Relaxed structures: In(101) on Al2O3(01−12) (corundum structure)

The metal film is strained to fit the substrate, and the learned potential PET-MAD placed it. DFT then relaxed the substrate's upper half and the film's two nearest planes, with the rest of the film rigid.

The strained film alone (40 In atoms), relaxed in r2SCAN+rVV10:
40
Lattice="4.7521 5.1205 0 -9.5042 10.241 0 0 0 30.6959" pbc="T T F"
In 2.345 3.828 17.14
In -0.142 1.659 17.198
In -1.01 4.789 17.176
In -4.282 4.883 17.193
In 1.432 6.952 17.189
In -5.3 7.925 17.21
In -2.045 7.857 17.154
In -2.992 10.856 17.203
In -6.244 10.971 17.185
In -3.927 13.893 17.216
In 1.731 1.867 19.811
In -1.653 2.633 19.834
In 4.049 4.659 19.821
In 0.806 4.935 19.814
In -2.595 5.697 19.811
In -0.177 8 19.8
In -3.558 8.753 19.822
In -6.822 9.038 19.829
In -1.103 11.079 19.818
In -4.524 11.818 19.827
In 0.269 3.176 22.37
In -3.057 3.688 22.37
In 2.645 5.736 22.37
In -0.681 6.248 22.37
In -4.008 6.76 22.37
In -1.632 9.32 22.37
In -4.958 9.832 22.37
In -8.285 10.345 22.37
In -2.582 12.393 22.37
In -5.909 12.905 22.37
In -0.391 1.232 25.069
In 1.985 3.792 25.069
In -1.341 4.304 25.069
In 1.035 6.865 25.069
In -2.292 7.377 25.069
In -5.618 7.889 25.069
In 0.084 9.937 25.069
In -3.242 10.449 25.069
In -6.569 10.961 25.069
In -4.192 13.521 25.069

The substrate's slab alone (48 Al and 72 O atoms), relaxed in r2SCAN+rVV10:
120
Lattice="4.7521 5.1205 0 -9.5042 10.241 0 0 0 30.6959" pbc="T T F"
O 0.765 1.453 5.5
O -3.142 4.013 5.5
O 1.61 4.013 5.5
O -3.987 6.573 5.5
O 0.765 6.573 5.5
O -7.894 9.133 5.5
O -3.142 9.133 5.5
O -3.987 11.694 5.5
Al 0.134 3.12 5.905
Al -2.511 5.68 5.905
Al 2.241 5.68 5.905
Al -4.618 8.24 5.905
Al 0.134 8.24 5.905
Al -7.263 10.8 5.905
Al -2.511 10.8 5.905
Al -4.618 13.361 5.905
O -1.447 2.035 6.42
O -0.93 4.595 6.42
O 3.822 4.595 6.42
O -6.199 7.155 6.42
O -1.447 7.155 6.42
O -5.682 9.716 6.42
O -0.93 9.716 6.42
O -6.199 12.276 6.42
Al -0.016 0.916 7.186
Al -2.361 3.477 7.186
Al 2.391 3.477 7.186
Al -4.768 6.037 7.186
Al -0.016 6.037 7.186
Al -7.113 8.597 7.186
Al -2.361 8.597 7.186
Al -4.768 11.157 7.186
O 0.733 2.736 7.635
O -3.11 5.297 7.635
O 1.642 5.297 7.635
O -4.019 7.857 7.635
O 0.733 7.857 7.635
O -7.862 10.417 7.635
O -3.11 10.417 7.635
O -4.019 12.977 7.635
O -0.738 1.002 8.912
O -1.639 3.562 8.912
O 3.113 3.562 8.912
O -5.49 6.122 8.912
O -0.738 6.122 8.912
O -6.391 8.683 8.912
O -1.639 8.683 8.912
O -5.49 11.243 8.912
Al 0.002 2.791 9.304
Al -2.378 5.351 9.304
Al 2.374 5.351 9.304
Al -4.75 7.911 9.304
Al 0.002 7.911 9.304
Al -7.13 10.471 9.304
Al -2.378 10.471 9.304
Al -4.75 13.032 9.304
O 1.456 1.672 9.998
O -3.832 4.233 9.999
O 0.92 4.233 9.999
O -3.296 6.793 9.998
O 1.456 6.793 9.998
O -8.584 9.353 9.999
O -3.832 9.353 9.999
O -3.296 11.913 9.998
Al 0.002 0.554 10.691
Al -2.378 3.115 10.691
Al 2.374 3.115 10.691
Al -4.75 5.675 10.691
Al 0.002 5.675 10.691
Al -7.13 8.235 10.691
Al -2.378 8.235 10.691
Al -4.75 10.795 10.691
O -0.738 2.343 11.082
O -1.639 4.903 11.082
O 3.113 4.903 11.082
O -5.49 7.463 11.082
O -0.738 7.463 11.082
O -6.391 10.024 11.082
O -1.639 10.024 11.082
O -5.49 12.584 11.082
O 1.643 3.169 12.359
O -4.02 5.729 12.359
O 0.732 5.729 12.359
O -3.109 8.289 12.359
O 1.643 8.289 12.359
O -8.772 10.85 12.359
O -4.02 10.85 12.359
O -3.109 13.41 12.359
Al -0.016 2.429 12.808
Al -2.361 4.989 12.808
Al 2.391 4.989 12.808
Al -4.768 7.549 12.808
Al -0.016 7.549 12.808
Al -7.113 10.109 12.808
Al -2.361 10.109 12.808
Al -4.768 12.67 12.808
O -0.93 3.87 13.573
O -1.447 6.431 13.573
O 3.305 6.431 13.573
O -5.682 8.991 13.573
O -0.93 8.991 13.573
O -6.199 11.551 13.573
O -1.447 11.551 13.573
O -5.682 14.111 13.573
Al 0.134 0.226 14.088
Al -2.511 2.786 14.088
Al 2.241 2.786 14.088
Al -4.618 5.346 14.088
Al 0.134 5.346 14.088
Al -7.263 7.906 14.088
Al -2.511 7.906 14.088
Al -4.618 10.467 14.088
O 0.765 1.893 14.493
O -3.142 4.453 14.493
O 1.61 4.453 14.493
O -3.987 7.013 14.493
O 0.765 7.013 14.493
O -7.894 9.574 14.493
O -3.142 9.574 14.493
O -3.987 12.134 14.493

The strained film alone (40 In atoms), relaxed in r2SCAN+rVV10:
40
Lattice="4.7521 5.1205 0 -9.5042 10.241 0 0 0 30.6959" pbc="T T F"
In 0.166 1.934 16.919
In 2.542 4.494 16.919
In -0.784 5.006 16.919
In -4.111 5.518 16.919
In 1.592 7.566 16.919
In -1.734 8.078 16.919
In -5.061 8.59 16.919
In -8.388 9.102 16.919
In -2.685 11.15 16.919
In -6.011 11.662 16.919
In 1.887 2.42 19.575
In -1.439 2.932 19.575
In 4.263 4.98 19.575
In 0.937 5.492 19.575
In -2.39 6.004 19.575
In -5.716 6.516 19.575
In -0.014 8.565 19.575
In -3.34 9.077 19.575
In -6.667 9.589 19.575
In -4.291 12.149 19.575
In 0.302 3.621 22.12
In -3.024 4.133 22.12
In 2.679 6.182 22.12
In -0.648 6.694 22.12
In -3.974 7.206 22.12
In -1.598 9.766 22.12
In -4.925 10.278 22.12
In -8.251 10.79 22.12
In -2.549 12.838 22.12
In -5.875 13.35 22.12
In -0.357 1.678 24.819
In 2.019 4.238 24.819
In -1.308 4.75 24.819
In -4.634 5.262 24.819
In 1.068 7.31 24.819
In -2.258 7.822 24.819
In -5.585 8.334 24.819
In -3.209 10.895 24.819
In -6.535 11.407 24.819
In -4.159 13.967 24.819
